Relaxed surfaces of SnNiF8 (P-1)

Miller indices refer to the conventional cell with roughly a = 5.5 Å, b = 10.9 Å, c = 7.2 Å, alpha = 113.7°, beta = 67.5°, gamma = 104.6°. A slab's termination, or an adsorbate's site, needn't be the most stable one. Unless it was free, the lattice is the bulk crystal's, which may come from another functional.

A (110) slab (72 F, 9 Ni and 9 Sn atoms), relaxed in r2SCAN+rVV10:
90
Lattice="7.1304 0 0 0.7951 11.7239 0 0 0 27.3663" pbc="T T F"
F 1.602 11.112 6.745
F 6.178 10.112 7.052
F 6.943 9.074 7.617
F 5.488 1.477 7.726
F 3.301 0.12 7.822
F 5.97 4.14 7.773
F 1.065 1.848 7.934
F 3.318 2.996 8.516
Sn 2.186 11.548 8.484
F 3.905 5.757 8.59
F 1.41 7.286 8.596
Ni 5.728 11.708 8.655
F 1.27 4.522 8.869
Sn 5.242 3.008 9.085
F 7.444 11.532 9.292
Ni 1.65 2.777 9.414
F 6.163 6.466 9.401
F 2.484 9.951 9.432
F 5.196 10.352 9.513
F 4.174 7.885 9.811
F 1.993 1.056 9.99
F 6.993 2.67 10.042
F 4.687 1.393 10.09
Sn 0.996 6.183 10.059
Ni 4.524 6.24 10.115
F 4.903 4.423 10.464
F 2.888 6.033 10.832
F 2.299 3.417 10.861
F 0.785 7.827 11.264
F 7.394 5.1 11.404
F 5.727 9.374 11.678
F 5.156 6.666 11.794
F 0.558 1.028 12.214
F 3.043 8.492 12.222
F 3.675 11.14 12.19
F 1.042 10.034 12.559
F 5.214 0.12 12.913
F 5.884 2.979 12.887
F 3.516 4.505 12.947
Ni 1.413 8.266 12.958
Sn 4.945 8.318 13.003
F 3.228 1.732 13.178
F 1.772 6.617 13.25
Sn 0 0 13.683
Ni 3.565 0 13.683
F 1.019 3.687 13.687
F 6.907 8.037 13.679
F 6.153 5.106 14.116
F 4.698 9.992 14.188
Sn 2.98 3.406 14.364
Ni 6.512 3.458 14.409
F 4.409 7.219 14.419
F 2.042 8.745 14.48
F 2.711 11.604 14.453
F 6.884 1.69 14.807
F 4.883 3.232 15.144
F 4.251 0.583 15.176
F 7.367 10.696 15.153
F 2.769 5.058 15.572
F 2.199 2.35 15.688
F 0.531 6.624 15.962
F 7.14 3.897 16.102
F 5.038 5.691 16.535
F 5.626 8.307 16.505
F 3.022 7.301 16.903
Ni 3.402 5.484 17.251
Sn 6.93 5.541 17.307
F 0.932 9.054 17.324
F 3.239 10.331 17.276
F 5.933 10.668 17.376
F 3.751 3.839 17.555
F 2.729 1.372 17.853
F 5.441 1.773 17.934
F 1.763 5.258 17.965
Ni 6.276 8.946 17.953
F 0.481 0.192 18.075
Sn 2.683 8.716 18.281
F 6.655 7.201 18.497
Ni 2.197 0.016 18.711
F 6.515 4.438 18.771
F 4.021 5.967 18.777
F 4.608 8.728 18.85
Sn 5.74 0.176 18.882
F 6.86 9.876 19.432
F 4.624 11.604 19.544
F 1.956 7.584 19.593
F 2.437 10.247 19.64
F 0.983 2.65 19.749
F 1.747 1.612 20.315
F 6.324 0.612 20.621

A (100) slab (72 F, 9 Ni and 9 Sn atoms), relaxed in r2SCAN+rVV10:
90
Lattice="7.1304 0 0 2.8048 9.977 0 0 0 29.5766" pbc="T T F"
F 3.458 3.658 7.127
F 5.888 2.315 7.752
F 0.583 0.297 7.936
F 6.167 4.758 7.896
F 1.028 3.295 8.161
F 3.221 1.328 8.553
F 5.67 8.805 8.615
F 7.659 6.945 8.784
Sn 2.987 3.369 8.911
Ni 6.524 3.417 8.893
F 7.996 9.751 8.952
F 2.761 5.387 9.202
F 3.019 7.955 9.382
F 4.9 3.557 9.648
F 5.021 6.409 9.739
Sn 2.812 9.973 9.691
Ni 6.374 9.965 9.709
F 6.917 2.002 10.015
F 7.175 4.571 10.19
F 1.943 0.212 10.447
Ni 3.402 6.541 10.509
Sn 6.944 6.585 10.475
F 2.277 3.005 10.601
F 4.27 1.148 10.808
F 6.731 8.62 10.853
F 8.894 6.662 11.234
F 9.36 9.661 11.445
F 3.761 5.194 11.503
F 4.04 7.644 11.653
F 5.52 3.135 12.235
F 6.422 6.262 12.243
F 0.776 1.74 12.819
F 8.185 4.193 12.974
F 5.391 9.685 13.029
F 3.053 2.721 13.242
F 5.228 0.765 13.643
F 7.682 8.24 13.678
F 2.534 6.376 13.886
Ni 1.413 2.843 13.965
Sn 4.999 2.803 14
F 2.876 9.173 14.051
F 4.765 4.814 14.308
F 5.025 7.379 14.49
F 6.921 2.977 14.725
Sn 4.815 9.392 14.788
Ni 8.38 9.392 14.788
F 7.034 5.829 14.852
F 1.8 1.427 15.086
F 2.06 3.992 15.269
F 6.753 9.61 15.526
Sn 1.825 6.003 15.577
Ni 5.412 5.963 15.612
F 4.29 2.43 15.691
F 6.273 0.566 15.899
F 8.727 8.041 15.934
F 3.772 6.085 16.335
F 4.238 9.098 16.547
F 5.769 4.613 16.602
F 6.048 7.066 16.758
F 7.533 2.544 17.334
F 8.434 5.671 17.342
F 2.784 1.162 17.924
F 3.063 3.612 18.073
F 7.399 9.122 18.132
F 5.061 2.144 18.343
F 0.093 0.186 18.723
F 2.554 7.658 18.768
F 4.548 5.801 18.975
Sn 7.011 2.221 19.102
Ni 3.423 2.265 19.067
F 4.881 8.594 19.13
F 6.779 4.235 19.386
F 7.038 6.804 19.562
F 1.803 2.397 19.838
F 1.924 5.249 19.929
Ni 3.256 8.818 19.868
Sn 6.817 8.81 19.886
F 3.806 0.851 20.195
F 4.063 3.419 20.375
F 8.763 9.032 20.624
Sn 3.837 5.437 20.666
Ni 7.431 5.389 20.683
F 6.295 1.861 20.793
F 1.154 0.001 20.961
F 3.603 7.478 21.023
F 5.796 5.511 21.415
F 6.241 8.509 21.64
F 7.788 4.048 21.681
F 8.067 6.491 21.824
F 3.367 5.148 22.449

A (010) slab (48 F, 6 Ni and 6 Sn atoms), relaxed in r2SCAN+rVV10:
60
Lattice="5.5013 0 0 2.6049 6.6375 0 0 0 33.3947" pbc="T T F"
F 2.543 6.046 7.163
F 4.944 6.462 7.237
F 0.764 1.717 7.715
F 3.682 2.574 7.97
Ni 3.643 6.62 8.319
F 6.627 4.434 8.421
Sn 2.026 2.842 8.809
F 3.883 5.045 8.98
F 2.152 0.905 9.549
F 5.236 0.24 9.703
F 5.961 2.903 10.378
F 2.819 3.228 10.713
F 6.823 5.07 11.495
Sn 0.03 0.039 11.689
F 4.148 5.568 11.667
Ni 1.438 3.303 11.847
F 4.162 1.3 11.927
F 1.471 1.54 12.155
F 5.523 3.455 12.963
F 2.498 3.634 13.16
F 2.577 6.4 13.741
F 5.578 6.304 13.821
F 4.102 1.668 14.84
F 1.339 1.918 14.879
Sn 5.493 3.205 15.043
Ni 6.765 6.52 15.034
F 4.017 4.351 15.14
F 6.845 4.741 15.273
F 5.493 0.05 16.322
F 5.585 6.609 16.274
F 5.473 2.977 17.073
F 2.484 3.056 17.121
F 6.725 4.924 18.122
F 4.052 5.314 18.255
Ni 1.304 3.146 18.361
Sn 2.576 6.461 18.352
F 4.125 1.11 18.516
F 1.362 1.36 18.555
F 2.491 3.361 19.574
F 5.491 3.265 19.654
F 5.571 6.031 20.235
F 2.545 6.21 20.432
F 3.993 1.488 21.24
F 1.302 1.727 21.467
Ni 6.631 6.362 21.548
Sn 5.434 2.989 21.706
F 3.921 4.097 21.728
F 6.747 4.595 21.9
F 5.249 6.437 22.682
F 5.004 0.125 23.017
F 5.729 2.788 23.692
F 3.312 2.123 23.846
F 4.185 4.62 24.415
Sn 3.438 0.185 24.586
F 6.943 5.231 24.974
Ni 4.425 3.045 25.076
F 1.782 0.453 25.424
F 4.7 1.311 25.679
F 3.125 3.203 26.158
F 5.526 3.619 26.232

A (100) slab (96 F, 12 Ni and 12 Sn atoms), relaxed in r2SCAN+rVV10 with the first 46 atoms held:
120
Lattice="7.1304 0 0 2.8048 9.977 0 0 0 34.6641" pbc="T T F"
F 2.535 6.376 13.893
Ni 1.412 2.845 13.96
Sn 4.998 2.804 13.993
F 2.877 9.173 14.051
F 4.767 4.815 14.309
F 5.026 7.379 14.496
F 6.919 2.977 14.718
Sn 4.815 9.392 14.788
Ni 8.38 9.392 14.788
F 7.035 5.829 14.858
F 1.798 1.427 15.081
F 2.057 3.991 15.268
F 6.753 9.61 15.525
Sn 1.827 6.002 15.583
Ni 5.412 5.961 15.617
F 4.29 2.43 15.684
F 6.273 0.565 15.901
F 8.727 8.041 15.933
F 3.773 6.082 16.34
F 4.24 9.098 16.548
F 5.77 4.61 16.605
F 6.047 7.062 16.765
F 7.529 2.549 17.315
F 8.435 5.671 17.349
F 2.787 1.158 17.899
F 3.064 3.611 18.059
F 7.399 9.099 18.116
F 5.061 2.138 18.324
F 0.107 0.18 18.731
F 2.561 7.656 18.763
Ni 3.422 2.259 19.047
F 4.544 5.79 18.98
Sn 7.007 2.219 19.081
F 4.886 8.588 19.139
F 6.777 4.229 19.396
F 7.036 6.793 19.583
F 1.799 2.391 19.806
F 1.915 5.244 19.946
Ni 3.259 8.806 19.876
Sn 6.824 8.806 19.876
F 3.808 0.842 20.168
F 4.067 3.406 20.355
F 8.762 9.024 20.613
Sn 3.836 5.416 20.671
Ni 7.422 5.376 20.704
F 6.299 1.845 20.772
F 3.454 3.657 7.124
F 5.885 2.315 7.749
F 0.58 0.297 7.935
F 6.163 4.759 7.894
F 1.025 3.296 8.159
F 3.218 1.328 8.552
F 5.669 8.805 8.611
F 7.657 6.943 8.783
Sn 2.983 3.369 8.908
Ni 6.52 3.417 8.891
F 7.994 9.752 8.951
F 2.76 5.387 9.2
F 3.015 7.955 9.381
F 4.897 3.556 9.644
F 5.019 6.409 9.738
Sn 2.81 9.972 9.69
Ni 6.371 9.964 9.707
F 6.914 2.002 10.012
F 7.171 4.57 10.188
F 1.941 0.21 10.444
Ni 3.399 6.54 10.507
Sn 6.942 6.583 10.474
F 2.273 3.006 10.599
F 4.267 1.147 10.808
F 6.729 8.618 10.85
F 8.891 6.66 11.232
F 9.36 9.659 11.444
F 3.759 5.193 11.5
F 4.037 7.642 11.652
F 5.52 3.137 12.228
F 6.419 6.26 12.241
F 0.777 1.744 12.812
F 8.185 4.196 12.971
F 5.388 9.684 13.028
F 3.052 2.724 13.237
F 5.229 0.766 13.643
F 7.682 8.241 13.676
F 3.605 7.455 21.021
F 3.957 9.956 20.988
F 5.782 5.497 21.427
F 6.251 8.513 21.636
F 7.779 4.024 21.693
F 8.057 6.477 21.852
F 2.415 1.96 22.423
F 3.314 5.084 22.436
F 4.797 0.578 23.012
F 5.075 3.028 23.164
F 9.409 8.538 23.22
F 7.073 1.561 23.432
F 4.909 9.579 23.814
F 4.567 7.074 23.857
F 6.561 5.214 24.065
Sn 1.892 1.637 24.191
Ni 5.435 1.681 24.157
F 6.893 8.011 24.22
F 1.663 3.65 24.476
F 1.92 6.218 24.652
F 3.815 1.811 24.927
F 3.937 4.665 25.02
Ni 5.268 8.234 24.958
Sn 8.829 8.225 24.974
F 5.819 0.266 25.283
F 6.074 2.834 25.465
F 3.644 8.446 25.713
Ni 2.314 4.804 25.773
Sn 5.851 4.851 25.756
F 1.177 1.278 25.881
F 5.616 6.892 26.112
F 5.97 9.392 26.053
F 7.809 4.924 26.505
F 8.254 7.923 26.729
F 2.671 3.462 26.77
F 2.949 5.905 26.915
F 5.38 4.563 27.54
